Relaxed structures: Pnma Cr3C2(001) on P-3m1 MgO2H2(0001)

4 cells of Cr3C2(001) on 7 of MgO2H2(0001), with [010] along [1-100]; the film is strained by +0.5% and −3.1% in the plane and +1.3% along its normal. The learned potential PET-MAD placed the film on the substrate, for up to three pairs of terminations. DFT then relaxed up to 6 Å on each side of the interface, with the rest of the substrate held and the rest of the film rigid, and the same atoms of each slab alone.

The interface (32 C, 48 Cr, 56 H, 28 Mg and 56 O atoms), relaxed in r2SCAN+rVV10:
220
Lattice="0 5.4035 0 -10.9191 -2.7018 0 0 0 43.2" pbc="T T F"
H -9.348 -1.811 6.797
H -10.908 0.891 6.797
H -7.788 0.891 6.797
H -4.668 0.891 6.797
H -1.549 0.891 6.797
H -6.228 3.593 6.797
H -3.109 3.593 6.797
O -9.354 -1.805 7.752
O -10.914 0.896 7.752
O -7.794 0.896 7.752
O -4.675 0.896 7.752
O -1.555 0.896 7.752
O -6.235 3.598 7.752
O -3.115 3.598 7.752
Mg -9.355 -0.004 8.776
Mg -6.235 -0.004 8.776
Mg -3.115 -0.004 8.776
Mg -10.915 2.698 8.776
Mg -7.795 2.698 8.776
Mg -4.675 2.698 8.776
Mg -1.555 2.698 8.776
O -10.912 -0.906 9.822
O -7.793 -0.906 9.822
O -4.673 -0.906 9.822
O -9.353 1.796 9.822
O -6.233 1.796 9.822
O -3.113 1.796 9.822
O -1.553 4.498 9.822
H -10.917 -0.904 10.781
H -7.797 -0.904 10.781
H -4.678 -0.904 10.781
H -9.357 1.798 10.781
H -6.237 1.798 10.781
H -3.118 1.798 10.781
H -1.558 4.5 10.781
H -9.359 -1.801 11.402
H -7.799 0.901 11.402
H -4.68 0.901 11.402
H -1.56 0.901 11.402
H -6.24 3.602 11.402
H -3.12 3.602 11.402
H 0 3.602 11.402
O -9.359 -1.801 12.367
O -7.799 0.901 12.367
O -4.68 0.901 12.367
O -1.56 0.901 12.367
O -6.24 3.602 12.367
O -3.12 3.602 12.367
O 0 3.602 12.367
Mg -9.359 0 13.405
Mg -6.24 0 13.405
Mg -3.12 0 13.405
Mg 0 0 13.405
Mg -7.799 2.702 13.405
Mg -4.68 2.702 13.405
Mg -1.56 2.702 13.405
O -7.799 -0.901 14.442
O -4.68 -0.901 14.442
O -9.359 1.801 14.442
O -6.24 1.801 14.442
O -3.12 1.801 14.442
O 0 1.801 14.442
O -1.56 4.503 14.442
H -7.799 -0.901 15.407
H -4.68 -0.901 15.407
H -9.359 1.801 15.407
H -6.24 1.801 15.407
H -3.12 1.801 15.407
H 0 1.801 15.407
H -1.56 4.503 15.407
H -9.359 -1.801 15.976
H -7.799 0.901 15.976
H -4.68 0.901 15.976
H -1.56 0.901 15.976
H -6.24 3.602 15.976
H -3.12 3.602 15.976
H 0 3.602 15.976
O -9.359 -1.801 16.94
O -7.799 0.901 16.94
O -4.68 0.901 16.94
O -1.56 0.901 16.94
O -6.24 3.602 16.94
O -3.12 3.602 16.94
O 0 3.602 16.94
Mg -9.359 0 17.978
Mg -6.24 0 17.978
Mg -3.12 0 17.978
Mg 0 0 17.978
Mg -7.799 2.702 17.978
Mg -4.68 2.702 17.978
Mg -1.56 2.702 17.978
O -7.799 -0.901 19.016
O -4.68 -0.901 19.016
O -9.359 1.801 19.016
O -6.24 1.801 19.016
O -3.12 1.801 19.016
O 0 1.801 19.016
O -1.56 4.503 19.016
H -7.832 -0.979 19.974
H -10.897 -0.8 19.972
H -4.63 -0.847 19.975
H -3.084 1.723 19.974
H -9.311 1.759 19.975
H -6.292 1.85 19.975
H -1.649 4.502 19.973
H -9.474 -1.858 20.581
H -7.762 0.81 20.558
H -1.432 0.899 20.623
H -4.758 0.964 20.604
H -3.169 3.502 20.596
H -6.16 3.646 20.594
H -0.061 3.703 20.628
O -9.392 -1.817 21.538
O -7.805 0.884 21.515
O -4.701 0.9 21.561
O -1.542 0.896 21.578
O -6.232 3.594 21.551
O -3.133 3.589 21.553
O -0.021 3.602 21.583
Mg -7.815 2.689 22.534
Mg -9.364 -0.01 22.559
Mg -6.253 -0.014 22.606
Mg -3.131 -0.006 22.558
Mg -4.688 2.694 22.636
Mg -1.572 2.692 22.625
Mg -0.005 5.393 22.666
O -7.819 -0.928 23.577
O -4.682 -0.902 23.642
O -9.343 1.779 23.614
O -6.273 1.79 23.626
O -3.13 1.776 23.61
O -1.584 4.488 23.647
O -10.913 -0.904 23.68
H -7.888 -0.923 24.534
H -10.688 -0.822 24.61
H -4.62 -0.843 24.597
H -9.24 1.792 24.567
H -3.081 1.768 24.567
H -6.492 1.86 24.559
H -1.854 4.529 24.568
C -7.837 -0.797 26.627
C -7.84 1.905 26.599
C -2.379 1.905 26.622
C -2.383 4.607 26.618
Cr -6.488 0.554 26.744
Cr -1.03 0.554 26.735
Cr -6.488 3.255 26.747
Cr -1.03 3.256 26.737
Cr -9.11 -2.15 27.113
Cr -9.11 0.554 27.113
Cr -3.653 0.554 27.114
Cr -3.653 3.255 27.113
C -10.586 -0.798 27.331
C -5.127 -0.797 27.335
C -10.589 1.904 27.339
C -5.13 1.904 27.346
Cr -7.531 -0.798 28.692
Cr -7.53 1.904 28.687
Cr -2.071 1.904 28.688
Cr -2.071 4.605 28.686
Cr -5.465 0.553 28.893
Cr -0.005 0.553 28.887
Cr -5.464 3.254 28.893
Cr -0.006 3.255 28.888
C -8.915 -2.15 29.13
C -8.915 0.553 29.13
C -3.454 0.553 29.131
C -3.454 3.255 29.131
C -6.008 -0.798 30.284
C -6.008 1.903 30.284
C -0.548 1.904 30.282
C -0.547 4.605 30.282
Cr -9.449 -0.798 30.503
Cr -3.988 -0.798 30.503
Cr -9.449 1.904 30.502
Cr -3.988 1.904 30.503
Cr -7.369 0.552 30.855
Cr -1.908 0.552 30.853
Cr -7.369 3.254 30.855
Cr -1.908 3.254 30.853
C -9.654 -2.149 32.029
C -9.654 0.553 32.029
C -4.194 0.553 32.029
C -4.194 3.255 32.029
Cr -5.749 -0.798 32.316
Cr -5.749 1.904 32.316
Cr -0.29 1.904 32.316
Cr -0.29 4.606 32.316
Cr -8.473 -0.799 32.86
Cr -8.473 1.902 32.86
Cr -3.013 1.902 32.86
Cr -3.013 4.604 32.86
C -6.923 0.552 33.142
C -1.464 0.552 33.142
C -6.923 3.254 33.142
C -1.464 3.254 33.142
Cr -10.138 -2.147 34.324
Cr -10.138 0.555 34.324
Cr -4.679 0.555 34.324
Cr -4.679 3.257 34.324
Cr -6.767 -0.799 34.7
Cr -6.767 1.903 34.7
Cr -1.308 1.903 34.7
Cr -1.308 4.605 34.7
C -8.748 -0.8 34.915
C -3.288 -0.8 34.915
C -8.748 1.902 34.915
C -3.288 1.902 34.915
C -6.139 0.551 35.977
C -0.68 0.551 35.977
C -6.139 3.252 35.977
C -0.68 3.252 35.977
Cr -8.21 0.549 36.23
Cr -2.75 0.549 36.23
Cr -8.21 3.251 36.23
Cr -2.75 3.251 36.23
Cr -10.247 -0.8 36.399
Cr -4.788 -0.8 36.399
Cr -10.247 1.902 36.399
Cr -4.788 1.902 36.399

The strained slab of Pnma Cr3C2(001) alone (32 C and 48 Cr atoms), relaxed in r2SCAN+rVV10:
80
Lattice="0 5.4035 0 -10.9191 -2.7018 0 0 0 23.04" pbc="T T F"
C -7.817 -0.803 6.623
C -7.817 1.899 6.623
C -2.357 1.899 6.623
C -2.357 4.601 6.623
Cr -6.468 0.547 6.781
Cr -1.009 0.547 6.781
Cr -6.468 3.249 6.781
Cr -1.009 3.249 6.781
Cr -9.085 -2.154 7.138
Cr -9.085 0.548 7.138
Cr -3.626 0.548 7.138
Cr -3.626 3.25 7.138
C -10.568 -0.804 7.371
C -5.108 -0.804 7.371
C -10.568 1.898 7.371
C -5.108 1.898 7.371
Cr -7.505 -0.803 8.717
Cr -7.505 1.898 8.717
Cr -2.046 1.898 8.717
Cr -2.046 4.6 8.717
Cr -10.895 -2.155 8.927
Cr -10.895 0.547 8.927
Cr -5.436 0.547 8.927
Cr -5.436 3.249 8.927
C -8.888 -2.154 9.161
C -8.888 0.547 9.161
C -3.428 0.548 9.161
C -3.428 3.249 9.161
C -5.979 -0.804 10.318
C -5.979 1.898 10.318
C -0.519 1.898 10.318
C -0.519 4.6 10.318
Cr -9.418 -0.803 10.535
Cr -3.959 -0.803 10.535
Cr -9.418 1.898 10.535
Cr -3.959 1.898 10.535
Cr -7.339 0.547 10.89
Cr -1.879 0.547 10.89
Cr -7.339 3.248 10.89
Cr -1.879 3.248 10.89
C -9.619 -2.154 12.063
C -9.619 0.547 12.063
C -4.16 0.547 12.063
C -4.16 3.249 12.063
Cr -5.715 -0.803 12.349
Cr -5.715 1.899 12.349
Cr -0.255 1.899 12.349
Cr -0.255 4.6 12.349
Cr -8.438 -0.805 12.894
Cr -8.438 1.897 12.894
Cr -2.978 1.897 12.894
Cr -2.978 4.599 12.894
C -6.889 0.546 13.176
C -1.429 0.546 13.176
C -6.889 3.248 13.176
C -1.429 3.248 13.176
Cr -10.104 -2.152 14.357
Cr -10.104 0.55 14.357
Cr -4.644 0.55 14.357
Cr -4.644 3.252 14.357
Cr -6.733 -0.804 14.734
Cr -6.733 1.898 14.734
Cr -1.273 1.898 14.734
Cr -1.273 4.599 14.734
C -8.713 -0.805 14.949
C -3.254 -0.805 14.949
C -8.713 1.896 14.949
C -3.254 1.896 14.949
C -6.105 0.545 16.01
C -0.645 0.545 16.01
C -6.105 3.247 16.01
C -0.645 3.247 16.01
Cr -8.175 0.544 16.264
Cr -2.716 0.544 16.264
Cr -8.175 3.246 16.264
Cr -2.716 3.246 16.264
Cr -10.213 -0.805 16.433
Cr -4.753 -0.805 16.433
Cr -10.213 1.897 16.433
Cr -4.753 1.897 16.433

The interface (32 C, 48 Cr, 56 H, 28 Mg and 56 O atoms), relaxed in r2SCAN+rVV10:
220
Lattice="0 5.4035 0 -10.9191 -2.7018 0 0 0 43.2" pbc="T T F"
H -9.348 -1.811 6.624
H -10.908 0.891 6.624
H -7.788 0.891 6.624
H -4.668 0.891 6.624
H -1.549 0.891 6.624
H -6.228 3.593 6.624
H -3.109 3.593 6.624
O -9.354 -1.805 7.579
O -10.914 0.896 7.579
O -7.794 0.896 7.579
O -4.675 0.896 7.579
O -1.555 0.896 7.579
O -6.235 3.598 7.579
O -3.115 3.598 7.579
Mg -9.355 -0.004 8.602
Mg -6.235 -0.004 8.602
Mg -3.115 -0.004 8.602
Mg -10.915 2.698 8.602
Mg -7.795 2.698 8.602
Mg -4.675 2.698 8.602
Mg -1.555 2.698 8.602
O -10.912 -0.906 9.649
O -7.793 -0.906 9.649
O -4.673 -0.906 9.649
O -9.353 1.796 9.649
O -6.233 1.796 9.649
O -3.113 1.796 9.649
O -1.553 4.498 9.649
H -10.917 -0.904 10.608
H -7.797 -0.904 10.608
H -4.678 -0.904 10.608
H -9.357 1.798 10.608
H -6.237 1.798 10.608
H -3.118 1.798 10.608
H -1.558 4.5 10.608
H -9.359 -1.801 11.229
H -7.799 0.901 11.229
H -4.68 0.901 11.229
H -1.56 0.901 11.229
H -6.24 3.602 11.229
H -3.12 3.602 11.229
H 0 3.602 11.229
O -9.359 -1.801 12.193
O -7.799 0.901 12.193
O -4.68 0.901 12.193
O -1.56 0.901 12.193
O -6.24 3.602 12.193
O -3.12 3.602 12.193
O 0 3.602 12.193
Mg -9.359 0 13.231
Mg -6.24 0 13.231
Mg -3.12 0 13.231
Mg 0 0 13.231
Mg -7.799 2.702 13.231
Mg -4.68 2.702 13.231
Mg -1.56 2.702 13.231
O -7.799 -0.901 14.269
O -4.68 -0.901 14.269
O -9.359 1.801 14.269
O -6.24 1.801 14.269
O -3.12 1.801 14.269
O 0 1.801 14.269
O -1.56 4.503 14.269
H -7.799 -0.901 15.234
H -4.68 -0.901 15.234
H -9.359 1.801 15.234
H -6.24 1.801 15.234
H -3.12 1.801 15.234
H 0 1.801 15.234
H -1.56 4.503 15.234
H -9.359 -1.801 15.802
H -7.799 0.901 15.802
H -4.68 0.901 15.802
H -1.56 0.901 15.802
H -6.24 3.602 15.802
H -3.12 3.602 15.802
H 0 3.602 15.802
O -9.359 -1.801 16.767
O -7.799 0.901 16.767
O -4.68 0.901 16.767
O -1.56 0.901 16.767
O -6.24 3.602 16.767
O -3.12 3.602 16.767
O 0 3.602 16.767
Mg -9.359 0 17.805
Mg -6.24 0 17.805
Mg -3.12 0 17.805
Mg 0 0 17.805
Mg -7.799 2.702 17.805
Mg -4.68 2.702 17.805
Mg -1.56 2.702 17.805
O -7.799 -0.901 18.843
O -4.68 -0.901 18.843
O -9.359 1.801 18.843
O -6.24 1.801 18.843
O -3.12 1.801 18.843
O 0 1.801 18.843
O -1.56 4.503 18.843
H -10.888 -1.046 19.792
H -4.642 -0.983 19.8
H -7.68 -0.845 19.795
H -6.274 1.726 19.801
H -3.236 1.825 19.797
H -9.431 1.865 19.799
H -1.508 4.609 19.797
H -4.682 0.798 20.361
H -7.966 0.931 20.418
H -6.247 3.506 20.365
H -2.954 3.603 20.423
H -9.283 -1.617 20.525
H -1.587 1.149 20.528
H -0.018 3.32 20.513
O -4.662 0.893 21.318
O -6.258 3.595 21.322
O -7.848 0.899 21.371
O -3.083 3.606 21.376
O -9.398 -1.778 21.467
O -10.916 0.781 21.46
O -1.508 0.953 21.464
Mg -10.902 2.582 22.295
Mg -6.233 -0.012 22.359
Mg -3.135 0.027 22.424
Mg -4.696 2.698 22.359
Mg -7.785 2.706 22.456
Mg -9.332 0.004 22.571
Mg -1.602 2.753 22.582
O -7.769 -0.893 23.444
O -4.669 -0.914 23.39
O -6.229 1.776 23.372
O -1.529 4.629 23.427
O -9.393 1.846 23.464
O -3.169 1.822 23.463
O -0.109 2.04 24.02
H -0.489 1.155 24.181
H -6.404 1.56 24.308
H -4.529 4.258 24.315
H -7.504 -0.777 24.376
H -9.335 1.841 24.425
H -3.424 1.798 24.392
H -1.568 4.63 24.41
Cr -0.124 2.241 26.119
Cr -5.639 -0.433 26.355
Cr -5.621 2.266 26.354
Cr -0.193 4.935 26.351
Cr -7.692 -1.804 26.519
Cr -7.68 0.897 26.523
Cr -2.231 0.896 26.504
Cr -2.233 3.592 26.509
C -9.749 -1.813 26.716
C -9.727 0.894 26.687
C -4.261 0.908 26.729
C -4.261 3.613 26.726
C -7.141 -0.453 27.819
C -1.646 2.247 27.771
C -7.136 2.251 27.813
C -1.683 4.95 27.802
Cr -9.123 -0.457 28.031
Cr -3.642 -0.449 28.061
Cr -9.113 2.243 28.053
Cr -3.646 2.253 28.076
Cr -0.285 0.907 28.332
Cr -0.284 3.595 28.335
Cr -5.753 0.904 28.386
Cr -5.754 3.602 28.386
C -8.94 -1.804 29.572
C -8.943 0.896 29.572
C -3.458 0.902 29.593
C -3.457 3.6 29.595
Cr -1.893 -0.452 29.844
Cr -1.888 2.25 29.846
Cr -7.382 -0.452 29.858
Cr -7.378 2.251 29.861
Cr -10.118 -0.454 30.406
Cr -4.663 -0.451 30.403
Cr -10.121 2.249 30.402
Cr -4.66 2.252 30.408
C -6.207 0.898 30.693
C -0.742 0.898 30.698
C -6.206 3.601 30.692
C -0.741 3.6 30.699
Cr -8.485 -1.802 31.839
Cr -8.485 0.9 31.839
Cr -3.025 0.9 31.839
Cr -3.025 3.602 31.839
Cr -6.406 -0.453 32.227
Cr -6.406 2.249 32.227
Cr -0.947 2.249 32.227
Cr -0.947 4.951 32.227
C -9.839 -0.451 32.429
C -4.38 -0.451 32.429
C -9.839 2.251 32.429
C -4.38 2.25 32.429
C -6.93 0.897 33.61
C -1.471 0.897 33.61
C -6.93 3.599 33.61
C -1.471 3.599 33.61
Cr -10.392 -1.804 33.821
Cr -10.392 0.898 33.821
Cr -4.932 0.898 33.821
Cr -4.932 3.599 33.821
Cr -8.334 -0.45 34.044
Cr -2.874 -0.45 34.044
Cr -8.334 2.251 34.044
Cr -2.874 2.251 34.044
C -10.701 -0.454 35.406
C -5.242 -0.454 35.406
C -10.701 2.248 35.406
C -5.242 2.248 35.406
Cr -6.734 0.896 35.596
Cr -1.274 0.896 35.596
Cr -6.734 3.598 35.596
Cr -1.274 3.598 35.596
Cr -9.354 -1.805 35.98
Cr -9.354 0.897 35.98
Cr -3.894 0.897 35.98
Cr -3.894 3.598 35.98
C -7.988 -0.455 36.147
C -2.528 -0.455 36.147
C -7.988 2.247 36.147
C -2.528 2.247 36.147

The strained slab of Pnma Cr3C2(001) alone (32 C and 48 Cr atoms), relaxed in r2SCAN+rVV10:
80
Lattice="0 5.4035 0 -10.9191 -2.7018 0 0 0 23.04" pbc="T T F"
Cr -5.524 -0.048 6.615
Cr -5.524 2.654 6.615
Cr -0.064 2.654 6.615
Cr -0.064 5.356 6.615
Cr -7.585 -1.399 6.789
Cr -7.585 1.303 6.789
Cr -2.126 1.303 6.789
Cr -2.126 4.005 6.789
C -9.621 -1.399 6.998
C -9.622 1.303 6.999
C -4.162 1.303 6.998
C -4.162 4.005 6.998
C -7.028 -0.048 8.086
C -1.568 -0.048 8.086
C -7.028 2.654 8.086
C -1.568 2.654 8.086
Cr -9.003 -0.049 8.339
Cr -3.543 -0.049 8.339
Cr -9.003 2.653 8.339
Cr -3.543 2.653 8.339
Cr -5.646 1.303 8.655
Cr -0.186 1.303 8.655
Cr -5.646 4.005 8.655
Cr -0.186 4.005 8.655
C -8.829 -1.4 9.866
C -8.829 1.302 9.866
C -3.369 1.302 9.866
C -3.369 4.004 9.866
Cr -7.266 -0.049 10.141
Cr -1.806 -0.049 10.141
Cr -7.266 2.653 10.141
Cr -1.806 2.653 10.141
Cr -10.016 -0.049 10.693
Cr -4.557 -0.049 10.692
Cr -10.016 2.653 10.693
Cr -4.557 2.653 10.693
C -6.101 -1.4 10.982
C -6.101 1.302 10.982
C -0.641 1.302 10.982
C -0.641 4.003 10.982
Cr -8.381 -1.399 12.126
Cr -8.381 1.303 12.126
Cr -2.921 1.303 12.126
Cr -2.921 4.005 12.126
Cr -6.302 -0.05 12.515
Cr -0.843 -0.05 12.515
Cr -6.302 2.652 12.515
Cr -0.843 2.652 12.515
C -9.735 -0.048 12.717
C -4.276 -0.048 12.717
C -9.735 2.653 12.717
C -4.276 2.653 12.717
C -6.826 -1.402 13.897
C -6.826 1.3 13.897
C -1.366 1.3 13.897
C -1.366 4.002 13.897
Cr -10.287 -1.401 14.108
Cr -10.287 1.3 14.108
Cr -4.828 1.3 14.108
Cr -4.828 4.002 14.108
Cr -8.23 -0.048 14.331
Cr -2.77 -0.048 14.331
Cr -8.23 2.654 14.331
Cr -2.77 2.654 14.331
C -10.597 -0.051 15.693
C -5.137 -0.051 15.693
C -10.597 2.651 15.693
C -5.137 2.651 15.693
Cr -6.63 -1.403 15.884
Cr -6.63 1.299 15.884
Cr -1.17 1.299 15.884
Cr -1.17 4.001 15.884
Cr -9.25 -1.402 16.267
Cr -9.25 1.3 16.267
Cr -3.79 1.299 16.267
Cr -3.79 4.001 16.267
C -7.883 -0.052 16.434
C -2.424 -0.052 16.434
C -7.883 2.65 16.434
C -2.424 2.65 16.434
